Relaxed structures from a DFT study of Fe in place of Ti paired with a vacancy of O at the head-to-tail 90° domain wall on (101) in tetragonal PbTiO3

They can include metastable forms and reference structures, such as a clean host or a free molecule. Learned potentials proposed many of the starting structures, and made any amorphous part.

The defect with the wall at one place (FeO155Pb52Ti51, charge +1, net moment 5 μB), relaxed in r2SCAN+rVV10:
259
Lattice="5.7218 7.7498 0 -5.7218 7.7498 0 2.3966 -0.0001 37.0891" pbc="T T T"
O 1.099 1.938 0.405
O 1.099 5.813 0.405
O 1.099 9.688 0.405
O 1.099 13.563 0.404
O -1.754 5.813 0.462
O 3.968 5.813 0.464
O -1.754 9.688 0.463
O 3.968 9.688 0.463
O -0.299 3.876 1.829
O -0.299 7.751 1.83
O 5.424 7.751 1.83
O -0.298 11.626 1.83
Ti -0.492 1.938 2.074
Ti -0.492 5.813 2.074
Ti -0.492 9.689 2.074
Ti -0.491 13.563 2.074
Pb 2.268 3.876 2.196
Pb -3.452 7.752 2.194
Pb 2.268 7.751 2.196
Pb 2.269 11.625 2.194
O 1.052 1.939 3.261
O -1.808 5.813 3.276
O 1.051 5.813 3.261
O 3.917 5.813 3.28
O -1.807 9.69 3.278
O 1.052 9.687 3.261
O 3.915 9.687 3.278
O 1.053 13.563 3.258
O 2.375 3.877 4.68
O 2.375 7.75 4.679
O -3.346 7.752 4.678
O 2.375 11.625 4.678
Ti -3.602 5.813 4.927
Ti 2.116 5.814 4.931
Ti -3.604 9.689 4.931
Ti 2.118 9.688 4.931
Pb -0.862 3.874 5.03
Pb -0.862 7.753 5.03
Pb 4.859 7.75 5.03
Pb -0.863 11.627 5.03
O 0.818 1.938 6.124
O -2.036 5.813 6.111
O 0.815 5.814 6.124
O 3.68 5.813 6.122
O -2.038 9.689 6.118
O 0.818 9.689 6.124
O 3.684 9.688 6.118
O 0.819 13.563 6.119
O -0.722 3.875 7.54
O -0.722 7.752 7.54
O 5.001 7.751 7.543
O -0.721 11.626 7.543
Ti -0.988 5.814 7.776
Ti 4.727 5.814 7.784
Ti -0.992 9.692 7.783
Ti 4.73 9.685 7.783
Pb 1.75 3.879 7.891
Pb 1.75 7.749 7.891
Pb -3.971 7.753 7.875
Pb 1.751 11.624 7.875
O 0.588 1.947 8.97
O -2.287 5.814 8.967
O 0.592 5.814 8.969
O 3.446 5.814 8.999
O -2.286 9.69 8.984
O 0.588 9.68 8.971
O 3.435 9.687 8.984
O 0.591 13.563 8.953
O 1.91 3.88 10.406
O 1.91 7.747 10.406
O -3.821 7.756 10.386
O 1.901 11.621 10.386
Ti 1.647 1.934 10.622
Ti 1.636 5.814 10.637
Ti 1.647 9.693 10.622
Ti 1.624 13.563 10.609
Pb -1.342 3.86 10.712
Pb -1.342 7.767 10.712
Pb 4.38 7.729 10.772
Pb -1.341 11.648 10.772
O 0.359 1.965 11.841
O -2.516 5.814 11.784
O 0.336 5.814 11.826
O -2.504 9.697 11.826
O 0.359 9.662 11.841
O 3.218 9.68 11.826
O 0.339 13.563 11.811
O 3.203 5.814 11.87
O -1.191 3.884 13.213
O -1.191 7.743 13.214
O 4.528 7.757 13.279
O -1.194 11.62 13.279
Ti -1.514 5.814 13.415
Pb 1.294 3.796 13.506
Pb 1.294 7.831 13.507
Ti -1.449 9.678 13.49
Ti 4.273 9.699 13.489
Ti 4.237 5.814 13.559
Pb -4.435 7.732 13.615
Pb 1.287 11.645 13.615
O -2.788 5.814 14.627
O 0.066 5.813 14.648
O 0.146 2.009 14.675
O 0.146 9.618 14.675
O -2.748 9.698 14.684
O 2.974 9.679 14.684
O 0.122 13.564 14.654
O 2.976 5.814 14.804
Ti 1.087 5.814 16.124
O -4.306 7.761 16.074
O 1.416 11.615 16.074
O 1.559 3.947 16.204
O 1.558 7.68 16.203
Ti 1.239 1.97 16.351
Ti 1.239 9.657 16.351
Ti 1.179 13.563 16.353
Pb -1.798 3.895 16.509
Pb -1.798 7.732 16.509
Pb 4.079 7.88 16.462
Pb -1.643 11.497 16.462
O -0.105 1.928 17.504
O -2.976 5.813 17.519
O -0.031 5.813 17.516
O -2.934 9.653 17.498
O -0.105 9.699 17.504
O 2.788 9.724 17.498
O -0.171 13.563 17.478
O 3.95 3.935 18.853
O 3.949 7.691 18.853
O -1.671 7.763 18.953
O 4.051 11.613 18.953
Ti -1.875 5.813 19.246
Ti -1.88 9.713 19.239
Ti 3.842 9.662 19.239
Pb 0.897 3.913 19.338
Pb 0.897 7.713 19.338
Fe 3.944 5.813 19.407
Pb 6.619 7.75 19.368
Pb 0.897 11.625 19.368
O 2.489 1.954 20.396
O -0.366 5.813 20.377
O 2.371 5.813 20.411
O 5.36 9.608 20.368
O 2.489 9.672 20.397
O -0.361 9.768 20.368
O 2.526 13.563 20.428
O 5.48 5.813 20.462
O 0.976 3.858 21.783
O 0.976 7.768 21.784
O 6.799 7.752 21.806
O 1.077 11.623 21.806
Ti 1.046 5.812 22.027
Ti 1.004 1.933 22.078
Ti 1.004 9.692 22.078
Ti 1.008 13.562 22.103
Pb 3.829 3.843 22.219
Pb -1.863 7.713 22.194
Pb 3.829 7.781 22.219
Pb 3.859 11.66 22.194
O 2.442 1.976 23.218
O -0.44 5.813 23.233
O 2.435 5.813 23.216
O 2.442 9.65 23.218
O 2.478 13.563 23.237
O 5.318 5.813 23.287
O -0.432 9.717 23.253
O 5.29 9.658 23.253
O 3.902 3.882 24.641
O 3.902 7.742 24.641
O -1.81 7.76 24.637
O 3.911 11.615 24.637
Ti -1.595 5.812 24.892
Ti 4.124 5.812 24.931
Ti -1.603 9.688 24.923
Ti 4.119 9.686 24.923
Pb 1.352 3.882 25.041
Pb 1.352 7.742 25.041
Pb 7.088 7.746 25.048
Pb 1.366 11.628 25.048
O 2.576 1.941 26.087
O -0.282 5.812 26.083
O 2.573 5.812 26.089
O 5.439 5.812 26.113
O -0.283 9.69 26.098
O 2.576 9.684 26.087
O 5.439 9.684 26.098
O 2.577 13.562 26.083
O 1.261 3.876 27.507
O 1.261 7.749 27.507
O 6.989 7.751 27.508
O 1.267 11.624 27.508
Ti 1.512 1.939 27.781
Ti 1.513 5.812 27.781
Ti 1.512 9.685 27.781
Ti 1.516 13.562 27.777
Pb 4.49 3.875 27.905
Pb -1.235 7.746 27.899
Pb 4.49 7.75 27.905
Pb 4.487 11.628 27.899
O -0.05 5.812 28.948
O 2.822 1.94 28.957
O 2.822 5.812 28.958
O 5.678 5.812 28.955
O -0.048 9.687 28.951
O 2.822 9.685 28.957
O 5.674 9.687 28.951
O 2.825 13.562 28.955
O 4.37 3.875 30.378
O -1.353 7.75 30.375
O 4.37 7.75 30.378
O 4.369 11.625 30.375
Ti -1.099 5.812 30.641
Ti 4.626 5.813 30.643
Ti -1.098 9.687 30.642
Ti 4.624 9.688 30.642
Pb 1.882 3.876 30.759
Pb 1.882 7.75 30.759
Pb 7.603 7.75 30.757
Pb 1.882 11.625 30.757
O 3.057 1.937 31.813
O 0.211 5.812 31.819
O 3.057 5.813 31.814
O 5.934 5.813 31.823
O 0.211 9.686 31.821
O 3.056 9.688 31.813
O 5.933 9.689 31.821
O 3.056 13.562 31.812
O 1.75 3.875 33.239
O 1.75 7.75 33.239
O 7.471 7.75 33.238
O 1.749 11.625 33.238
Ti 1.993 1.938 33.499
Ti 1.994 5.813 33.499
Ti 1.993 9.688 33.499
Ti 1.993 13.563 33.498
Pb 4.981 3.875 33.607
Pb -0.74 7.75 33.607
Pb 4.981 7.751 33.607
Pb 4.982 11.625 33.607
O 3.306 1.938 34.686
O 0.429 5.813 34.669
O 3.306 5.813 34.687
O 6.151 5.813 34.67
O 0.429 9.688 34.669
O 3.305 9.688 34.686
O 6.151 9.688 34.669
O 3.305 13.563 34.685
O 4.826 3.876 36.08
O -0.896 7.75 36.079
O 4.826 7.75 36.08
O 4.826 11.625 36.079
Pb 2.269 3.876 36.429
Ti -0.713 5.813 36.351
Ti 5.008 5.813 36.352
Pb 2.269 7.751 36.429
Pb 7.991 7.75 36.428
Ti -0.713 9.688 36.351
Ti 5.008 9.688 36.351
Pb 2.269 11.626 36.428

The defect with the wall at one place (FeO155Pb52Ti51, charge +1, net moment 5 μB), relaxed in r2SCAN+rVV10:
259
Lattice="5.7218 7.7498 0 -5.7218 7.7498 0 2.1353 -0.0001 37.0891" pbc="T T T"
O 1.095 1.938 0.404
O 1.095 5.813 0.404
O 1.095 9.688 0.404
O 1.094 13.563 0.403
O -1.758 5.813 0.461
O 3.963 5.813 0.463
O -1.758 9.688 0.462
O 3.964 9.688 0.462
O -0.304 3.876 1.828
O -0.304 7.751 1.828
O 5.419 7.751 1.828
O -0.303 11.626 1.828
Ti -0.496 1.938 2.072
Ti -0.497 5.813 2.072
Ti -0.496 9.689 2.072
Ti -0.496 13.563 2.072
Pb 2.264 3.876 2.193
Pb -3.457 7.751 2.192
Pb 2.263 7.75 2.193
Pb 2.265 11.625 2.192
O 1.047 1.939 3.259
O -1.813 5.813 3.274
O 1.047 5.813 3.259
O 3.912 5.813 3.278
O -1.812 9.69 3.276
O 1.047 9.687 3.259
O 3.91 9.687 3.276
O 1.049 13.563 3.256
O 2.37 3.877 4.677
O 2.37 7.75 4.677
O -3.351 7.752 4.676
O 2.37 11.625 4.676
Ti -3.607 5.813 4.924
Ti 2.11 5.813 4.928
Ti -3.609 9.689 4.928
Ti 2.113 9.688 4.928
Pb -0.867 3.874 5.027
Pb -0.867 7.753 5.027
Pb 4.853 7.75 5.026
Pb -0.869 11.626 5.026
O 0.813 1.938 6.121
O -2.041 5.813 6.108
O 0.81 5.813 6.121
O 3.675 5.813 6.119
O -2.043 9.689 6.114
O 0.813 9.689 6.121
O 3.679 9.688 6.114
O 0.813 13.563 6.116
O -0.728 3.875 7.537
O -0.728 7.752 7.537
O 4.995 7.751 7.54
O -0.727 11.626 7.54
Ti -0.994 5.813 7.772
Ti 4.721 5.813 7.78
Ti -0.998 9.692 7.779
Ti 4.724 9.685 7.779
Pb 1.744 3.879 7.887
Pb 1.744 7.748 7.887
Pb -3.977 7.753 7.871
Pb 1.745 11.624 7.871
O 0.585 13.563 8.949
O 0.582 1.947 8.967
O -2.293 5.813 8.964
O 0.585 5.813 8.966
O 3.441 5.813 8.995
O -2.293 9.69 8.98
O 0.582 9.679 8.967
O 3.429 9.687 8.979
O 1.904 3.88 10.402
O 1.904 7.747 10.402
O -3.826 7.756 10.382
O 1.895 11.621 10.382
Ti 1.641 1.934 10.618
Ti 1.63 5.814 10.633
Ti 1.641 9.693 10.618
Ti 1.619 13.563 10.605
Pb -1.348 3.86 10.707
Pb -1.348 7.767 10.707
Pb 4.375 7.729 10.766
Pb -1.347 11.648 10.767
O 0.354 1.964 11.838
O -2.521 5.813 11.779
O 0.33 5.814 11.823
O -2.509 9.697 11.82
O 0.354 9.663 11.838
O 3.213 9.68 11.82
O 0.333 13.563 11.806
O 3.197 5.813 11.865
O -1.196 3.884 13.209
O -1.196 7.743 13.209
O 4.522 7.756 13.274
O -1.2 11.62 13.274
Ti -1.518 5.813 13.41
Pb 1.288 3.796 13.502
Pb 1.288 7.831 13.502
Ti -1.455 9.678 13.483
Ti 4.267 9.699 13.483
Ti 4.23 5.813 13.554
Pb -4.44 7.732 13.61
Pb 1.282 11.645 13.61
O -2.793 5.813 14.622
O 0.059 5.814 14.645
O 0.115 13.563 14.648
O 0.138 2.007 14.671
O 0.138 9.619 14.671
O -2.754 9.696 14.677
O 2.967 9.68 14.677
O 2.97 5.813 14.801
Ti 1.084 5.813 16.12
O -4.312 7.76 16.069
O 1.409 11.616 16.069
O 1.551 3.944 16.198
O 1.552 7.682 16.198
Ti 1.227 1.968 16.346
Ti 1.227 9.658 16.346
Ti 1.167 13.563 16.347
Pb -1.806 3.897 16.502
Pb -1.806 7.729 16.502
Pb 4.068 7.882 16.455
Pb -1.654 11.494 16.456
O -0.112 1.927 17.502
O -2.985 5.813 17.513
O -0.029 5.814 17.515
O -2.941 9.648 17.489
O -0.112 9.699 17.502
O 2.781 9.728 17.489
O -0.182 13.563 17.472
O 3.935 3.93 18.848
O 3.934 7.696 18.848
O -1.687 3.868 18.95
O -1.687 7.757 18.95
Ti -1.918 5.813 19.24
Ti -1.916 9.707 19.229
Ti 3.806 9.669 19.229
Pb 0.866 3.924 19.347
Pb 0.866 7.701 19.347
Fe 3.895 5.813 19.398
Pb 6.566 7.75 19.372
Pb 0.844 11.625 19.372
O 2.461 1.942 20.374
O -0.395 5.813 20.39
O 2.338 5.813 20.393
O 5.33 9.613 20.385
O 2.461 9.684 20.374
O -0.392 9.762 20.385
O 2.487 13.563 20.409
O 5.429 5.813 20.466
O 0.917 3.856 21.797
O 6.719 7.748 21.821
O 0.917 7.769 21.797
O 0.997 11.627 21.821
Ti 0.779 1.929 22.099
Ti 0.802 5.812 22.066
Ti 0.779 9.696 22.099
Ti 0.801 13.562 22.134
Pb 3.513 3.868 22.199
Pb -2.169 7.742 22.192
Pb 3.513 7.756 22.199
Pb 3.553 11.632 22.192
O 2.297 1.959 23.217
O 2.289 5.813 23.217
O 2.297 9.666 23.217
O 2.335 13.562 23.242
O -0.571 5.813 23.272
O 5.163 5.813 23.316
O -0.579 9.71 23.286
O 5.143 9.665 23.286
O 3.686 3.882 24.648
O 3.686 7.743 24.648
O -2.023 7.758 24.648
O 3.699 11.617 24.648
Ti -1.862 5.812 24.904
Ti 3.864 5.812 24.929
Ti -1.865 9.692 24.923
Ti 3.857 9.683 24.923
Pb 1.074 3.884 25.051
Pb 1.074 7.74 25.051
Pb 6.809 7.754 25.061
Pb 1.087 11.621 25.061
O 2.33 1.939 26.093
O -0.525 5.812 26.093
O 2.327 5.813 26.093
O 5.191 5.813 26.118
O -0.529 9.695 26.103
O 2.33 9.686 26.092
O 5.193 9.68 26.103
O 2.336 13.562 26.092
O 1.003 3.875 27.506
O 1.003 7.75 27.506
O 6.732 7.75 27.509
O 1.01 11.625 27.509
Ti 1.247 1.94 27.783
Ti 1.247 5.813 27.781
Ti 1.247 9.685 27.783
Ti 1.25 13.562 27.782
Pb 4.223 3.876 27.9
Pb -1.501 7.748 27.895
Pb 4.223 7.75 27.9
Pb 4.22 11.627 27.895
O 2.559 1.94 28.959
O -0.311 5.813 28.95
O 2.558 5.813 28.958
O 5.417 5.813 28.957
O -0.308 9.688 28.954
O 2.559 9.685 28.959
O 5.414 9.687 28.954
O 2.562 13.563 28.959
O 4.106 3.876 30.379
O 4.105 7.75 30.379
O -1.618 7.75 30.375
O 4.104 11.625 30.375
Ti -1.364 5.813 30.64
Ti 4.361 5.813 30.643
Ti -1.363 9.687 30.642
Ti 4.359 9.688 30.642
Pb 1.617 3.876 30.759
Pb 1.617 7.75 30.759
Pb 7.339 7.751 30.758
Pb 1.617 11.625 30.758
O 2.791 1.938 31.814
O -0.055 5.813 31.82
O 2.792 5.813 31.814
O 5.668 5.813 31.825
O -0.055 9.687 31.822
O 2.791 9.688 31.814
O 5.667 9.689 31.822
O 2.791 13.563 31.813
O 1.484 3.876 33.239
O 1.484 7.75 33.239
O 7.206 7.751 33.239
O 1.484 11.625 33.239
Ti 1.728 1.938 33.498
Ti 1.729 5.813 33.499
Ti 1.728 9.688 33.498
Ti 1.728 13.563 33.498
Pb 4.716 3.875 33.606
Pb -1.006 7.75 33.605
Pb 4.716 7.751 33.606
Pb 4.716 11.626 33.605
O 3.04 1.938 34.686
O 0.164 5.813 34.668
O 3.04 5.813 34.687
O 5.886 5.813 34.67
O 0.164 9.688 34.669
O 3.04 9.688 34.686
O 5.886 9.688 34.669
O 3.04 13.563 34.686
O 4.56 3.876 36.079
O -1.162 7.751 36.079
O 4.56 7.751 36.079
O 4.56 11.625 36.079
Ti -0.979 5.813 36.349
Ti -0.979 9.688 36.35
Ti 4.743 9.688 36.35
Pb 2.003 3.876 36.427
Ti 4.743 5.813 36.35
Pb 2.003 7.751 36.427
Pb 7.726 7.75 36.427
Pb 2.004 11.626 36.427

The defect with the wall at one place (FeO155Pb52Ti51, charge +1, net moment 5 μB), relaxed in r2SCAN+rVV10:
259
Lattice="5.7218 7.7498 0 -5.7218 7.7498 0 3.3436 -0.0001 37.0891" pbc="T T T"
O -4.206 5.813 0.409
O 1.516 5.813 0.41
O -4.206 9.688 0.41
O 1.516 9.688 0.41
O -1.339 1.938 0.47
O -1.339 5.813 0.47
O -1.339 9.688 0.47
O -1.339 13.563 0.47
O 0.115 3.876 1.837
O 0.115 7.75 1.836
O 5.838 7.751 1.836
O 0.116 11.625 1.836
Ti -0.079 1.938 2.078
Ti -0.08 5.813 2.078
Ti -0.079 9.688 2.078
Ti -0.078 13.563 2.077
Pb 2.681 3.876 2.197
Pb 2.681 7.75 2.197
Pb -3.039 7.752 2.196
Pb 2.682 11.624 2.196
O 1.465 1.939 3.266
O -1.394 5.813 3.284
O 1.464 5.813 3.267
O 4.331 5.813 3.285
O -1.393 9.69 3.285
O 1.465 9.687 3.266
O 4.329 9.686 3.285
O 1.467 13.563 3.263
O 2.783 3.876 4.687
O 2.783 7.75 4.687
O -2.938 7.752 4.686
O 2.784 11.624 4.685
Ti -3.196 5.813 4.931
Ti 2.52 5.813 4.936
Ti -3.199 9.689 4.934
Ti 2.523 9.687 4.934
Pb -0.458 3.874 5.035
Pb 5.263 7.75 5.03
Pb -0.458 7.752 5.035
Pb -0.459 11.626 5.03
O 1.222 1.938 6.128
O -1.632 5.813 6.122
O 1.222 5.813 6.131
O 4.085 5.813 6.127
O -1.634 9.688 6.125
O 1.222 9.688 6.128
O 4.088 9.688 6.125
O 1.223 13.563 6.122
O 5.4 7.751 7.55
O -0.322 11.625 7.55
O -0.322 3.874 7.552
O -0.322 7.752 7.552
Ti -0.597 1.934 7.789
Ti -0.593 5.813 7.788
Ti -0.597 9.692 7.789
Ti -0.6 13.563 7.788
Pb 2.143 3.883 7.895
Pb 2.143 7.743 7.895
Pb -3.577 7.752 7.871
Pb 2.145 11.624 7.871
O 0.987 1.945 8.973
O -1.889 5.813 8.983
O 0.988 5.813 8.979
O 3.842 5.813 9.003
O -1.89 9.687 8.993
O 0.987 9.681 8.973
O 3.831 9.689 8.993
O 0.99 13.563 8.954
O 2.296 3.877 10.418
O 2.296 7.749 10.418
O -3.428 7.752 10.39
O 2.294 11.624 10.39
Ti 2.041 1.929 10.621
Ti 2.041 9.697 10.621
Ti 2.011 13.563 10.607
Pb -0.956 3.851 10.717
Ti 2.024 5.813 10.655
Pb -0.956 7.776 10.717
Pb 4.764 7.726 10.779
Pb -0.958 11.65 10.779
O 0.744 1.963 11.838
O -2.134 5.813 11.815
O 0.719 5.813 11.844
O -2.118 9.685 11.834
O 0.743 9.663 11.838
O 3.604 9.691 11.834
O 0.718 13.563 11.802
O 3.588 5.813 11.873
O -0.794 3.891 13.231
O -0.794 7.736 13.231
O 4.895 7.758 13.274
O -0.827 11.618 13.274
Ti -1.115 5.813 13.417
Pb 1.694 3.756 13.473
Pb 1.694 7.87 13.473
Ti -1.045 9.684 13.513
Ti 4.677 9.692 13.513
Ti 4.645 5.813 13.575
Pb -4.032 7.733 13.599
Pb 1.69 11.643 13.599
O 0.509 13.563 14.639
O 0.519 1.984 14.654
O -2.392 5.813 14.655
O 0.499 5.813 14.671
O 0.519 9.642 14.654
O -2.381 9.674 14.699
O 3.34 9.702 14.699
O 3.381 5.813 14.838
Ti 1.65 5.813 16.037
O -3.89 7.755 16.051
O 1.832 11.621 16.051
O 1.978 3.922 16.152
O 1.978 7.704 16.152
Ti 1.942 1.997 16.333
Ti 1.942 9.629 16.333
Ti 1.885 13.563 16.336
Pb -1.03 3.843 16.506
Pb -1.03 7.783 16.506
Pb 4.954 7.825 16.466
Pb -0.768 11.551 16.467
O 0.446 1.945 17.487
O -2.412 5.813 17.475
O 0.515 5.813 17.509
O -2.392 9.63 17.488
O 0.446 9.681 17.487
O 3.329 9.746 17.488
O 0.409 13.563 17.482
O -0.896 3.877 18.907
O -0.896 7.749 18.906
O 4.775 7.751 18.862
O -0.946 11.625 18.862
Ti -0.654 5.813 19.196
Ti -0.696 9.706 19.2
Ti 5.026 9.67 19.2
Fe 5.137 5.813 19.285
Pb 2.295 3.851 19.358
Pb -3.452 7.718 19.363
Pb 2.295 7.775 19.358
Pb 2.269 11.658 19.363
O 3.452 5.813 20.32
O 0.638 1.914 20.354
O -2.184 5.813 20.373
O 0.645 5.813 20.381
O -2.231 9.696 20.363
O 0.638 9.712 20.354
O 3.491 9.68 20.363
O 0.787 13.563 20.484
O 2.178 3.87 21.768
O -3.497 7.764 21.811
O 2.178 7.756 21.768
O 2.224 11.612 21.811
Ti 2.44 5.813 22.025
Ti 2.436 1.939 22.086
Ti 2.436 9.687 22.085
Ti 2.424 13.563 22.058
Pb -0.327 3.889 22.195
Pb -0.327 7.737 22.195
Pb 5.419 7.73 22.194
Pb -0.302 11.646 22.194
O 0.88 1.937 23.237
O -1.965 5.813 23.234
O 0.875 5.813 23.223
O 3.756 5.813 23.199
O -1.967 9.709 23.248
O 0.88 9.689 23.236
O 3.755 9.667 23.248
O 0.898 13.563 23.267
O -0.437 3.873 24.653
O 5.291 7.745 24.66
O -0.437 7.753 24.653
O -0.431 11.631 24.66
Ti -0.186 5.813 24.915
Ti 5.544 5.813 24.943
Ti -0.188 9.691 24.928
Ti 5.534 9.685 24.928
Pb 2.788 3.88 25.051
Pb -2.929 7.745 25.051
Pb 2.788 7.746 25.051
Pb 2.793 11.631 25.051
O 1.12 1.94 26.106
O -1.752 5.813 26.094
O 1.119 5.813 26.098
O 3.968 5.813 26.094
O -1.751 9.691 26.098
O 1.12 9.686 26.106
O 3.971 9.684 26.098
O 1.125 13.563 26.126
O 2.658 3.877 27.519
O 2.658 7.749 27.519
O -3.06 7.752 27.523
O 2.662 11.624 27.523
Ti 2.911 1.939 27.786
Ti 2.91 5.813 27.788
Ti 2.911 9.688 27.786
Ti 2.91 13.563 27.787
Pb 0.165 3.876 27.905
Pb 0.165 7.75 27.905
Pb 5.889 7.753 27.912
Pb 0.167 11.623 27.912
O 1.344 1.939 28.96
O -1.504 5.813 28.967
O 1.344 5.813 28.959
O 4.217 5.813 28.968
O -1.505 9.69 28.968
O 1.344 9.687 28.96
O 4.216 9.686 28.968
O 1.347 13.563 28.965
O 0.03 3.876 30.383
O 0.03 7.75 30.383
O 5.754 7.751 30.386
O 0.032 11.625 30.386
Ti 0.282 5.813 30.645
Ti 6.007 5.813 30.647
Ti 0.284 9.687 30.646
Ti 6.005 9.689 30.646
Pb 3.264 3.875 30.761
Pb -2.458 7.75 30.76
Pb 3.264 7.751 30.761
Pb 3.264 11.625 30.76
O 1.59 1.939 31.829
O -1.287 5.813 31.82
O 1.588 5.813 31.828
O 4.435 5.813 31.821
O -1.287 9.688 31.821
O 1.59 9.687 31.829
O 4.435 9.688 31.821
O 1.59 13.563 31.832
O 3.12 3.876 33.245
O -2.602 7.751 33.245
O 3.12 7.75 33.245
O 3.12 11.625 33.245
Ti 3.364 1.938 33.501
Ti 3.364 5.813 33.501
Ti 3.364 9.688 33.501
Ti 3.363 13.563 33.501
Pb 0.632 3.876 33.608
Pb 0.632 7.75 33.608
Pb 6.353 7.751 33.609
Pb 0.632 11.625 33.609
O 1.797 1.938 34.675
O -1.05 5.813 34.693
O 1.797 5.813 34.675
O 4.672 5.813 34.694
O -1.05 9.688 34.693
O 1.797 9.688 34.675
O 4.672 9.688 34.693
O 1.797 13.563 34.676
O 0.467 3.875 36.085
O 0.467 7.75 36.085
O 6.189 7.75 36.086
O 0.467 11.625 36.086
Pb 3.639 3.876 36.43
Ti 0.653 5.813 36.354
Ti 6.375 5.813 36.354
Pb -2.082 7.75 36.429
Pb 3.639 7.75 36.43
Ti 0.653 9.688 36.354
Ti 6.375 9.688 36.354
Pb 3.64 11.625 36.429
